Computed properties of KInSTe (Pmm2)

KInSTe was built from KScSTe (Pmm2; itself a randomly generated crystal) by replacing Sc by In.

How was it computed?
Structure relaxed by r2SCAN in the program VASP. Also run on that structure: PBE (GPAW). Relaxed separately: PBEsol (VASP) and the machine-learned potential PET-OMAD-S.

Computing times, on virtual CPUs of a shared server
Method | k-points | One run
r2SCAN (VASP) | 9×8×5 | not given
r2SCAN (GPAW) | 9×8×5 | 2.5 min on 4 CPUs
PBEsol (VASP) | 9×8×5 | not given
PBE (GPAW) | 9×8×5 | 2.3 min on 2 CPUs
SCAN (VASP) | 9×8×5 | not given
PET-OMAD-S | n/a | under 1 s on 1 CPU
One run is the wall time to compute the 4-atom cell from scratch, at fixed geometry with those k-points, plus any analysis of its bands, orbitals and charges, which differs between methods.

A machine-learned potential finds that this structure, once disturbed, distorts and gains at least 42 meV per atom. The density of states is a broadened average over interpolated bands, and can be 20% or more from the value at the Fermi level itself. Spin-orbit coupling is left out of the properties listed below, though the crystal holds Te. The formation energy's elemental references include the S8 molecule.

Where are the atoms?
The crystal is orthorhombic, Pmm2 (No. 25), with a = 4.146 Å, b = 4.498 Å, c = 7.911 Å. Its sites are S 1c (1/2, 0, 0.804); K 1d (1/2, 1/2, 0.541); In 1a (0, 0, 0.988); Te 1b (0, 1/2, 0.197).

What does the calculation predict?
Band gap (eV): r2SCAN gives 0.23, PBEsol gives 0.00, PBE gives 0.00
Formation energy (eV/atom): r2SCAN gives −0.873, PBEsol gives −0.666, PET-OMAD-S gives −0.685
Volume per atom (Å³): r2SCAN gives 36.88, PBEsol gives 36.06, PET-OMAD-S gives 35.91
Density of states at E_F (states/eV per atom): PBEsol gives 0.06, PBE gives 0.05

What is known of its stability?
At 0 K, PET-OMAD-S finds it unstable against strain.